Relaxed structures from a DFT study of the etch step (*Ge)2(*SiH)GeH + O(g) → (*Ge)2(*SiH)Ge• + OH(g) (O• taking H) on Si0.5Ge0.5(100)-(2×1), with one H on each dimer atom

They can include metastable forms, forms that only their symmetry keeps from distorting, and reference structures, such as a clean host or a free molecule. Many lattices were held, and may come from another functional. Learned potentials proposed many of the starting structures, and made any amorphous part.

A slab (28 Ge, 24 H, 1 O and 28 Si atoms, net moment 2 μB), relaxed in r2SCAN+rVV10 with the first 32 atoms held:
81
Lattice="11.0667 0 0 0 11.0667 0 0 0 25" pbc="T T F"
H 3.598 0.842 6.015
H 9.121 0.841 6.005
H 4.704 1.916 6.021
H 10.257 1.954 6.036
H 0.807 3.582 6.037
H 6.372 3.599 6.016
H 1.93 4.685 6.029
H 7.483 4.721 6.046
H 9.133 6.326 6.044
H 3.584 6.371 6
H 4.724 7.489 6.036
H 10.237 7.505 6.044
H 0.831 9.102 6.049
H 6.342 9.119 6.042
H 1.928 10.234 6.016
H 7.467 10.225 6.018
Ge 2.767 0 6.959
Ge 8.3 0 6.959
Si 0 2.767 6.959
Ge 5.533 2.767 6.959
Ge 2.767 5.533 6.959
Si 8.3 5.533 6.959
Si 0 8.3 6.959
Si 5.533 8.3 6.959
Si 1.383 1.383 8.343
Ge 6.917 1.383 8.343
Si 4.15 4.15 8.343
Ge 9.683 4.15 8.343
Si 1.383 6.917 8.343
Si 6.917 6.917 8.343
Ge 4.15 9.683 8.343
Ge 9.683 9.683 8.343
Si 2.725 2.812 9.668
Si 0.054 5.513 9.705
Ge 5.546 5.514 9.724
Ge 2.753 8.284 9.745
Si 8.26 8.302 9.687
Si 5.553 11.048 9.718
Ge 11.054 0.05 9.771
Ge 8.329 2.74 9.801
Ge 4.127 1.401 10.981
Ge 9.669 6.902 10.992
Si 1.371 4.126 11.129
Si 6.932 4.147 11.099
Si 1.4 9.714 11.064
Ge 4.167 6.91 11.204
Ge 6.911 9.666 11.172
Si 9.697 1.396 11.26
Si 2.79 0.008 12.351
Ge 5.518 2.769 12.424
Si 8.281 5.544 12.373
Ge 11.054 8.338 12.371
Si 0.052 2.757 12.577
Ge 2.728 5.505 12.607
Si 5.553 8.285 12.624
Ge 8.31 11.055 12.687
Si 1.476 1.286 13.821
Ge 9.672 4.243 13.848
Si 4.077 9.733 13.754
Si 6.995 6.842 13.858
Ge 1.297 7 13.928
Si 9.788 9.614 13.938
Ge 6.764 1.397 14.026
Ge 4.206 4.114 13.977
Ge 7.8 3.342 15.141
Si 6.073 5.091 15.131
Si 10.542 6.058 15.147
Ge 8.807 7.782 15.142
Ge 2.303 8.895 15.122
Si 0.531 10.597 15.078
Ge 3.144 2.293 15.216
Si 5.119 1.007 15.786
H 4.983 10.683 16.304
H 2.534 2.79 16.548
H 5.741 5.51 16.523
H 10.886 5.651 16.54
H 0.199 11.019 16.471
H 8.376 8.149 16.58
H 2.716 8.539 16.568
O 5.615 1.967 17.058
H 6.409 1.702 17.533
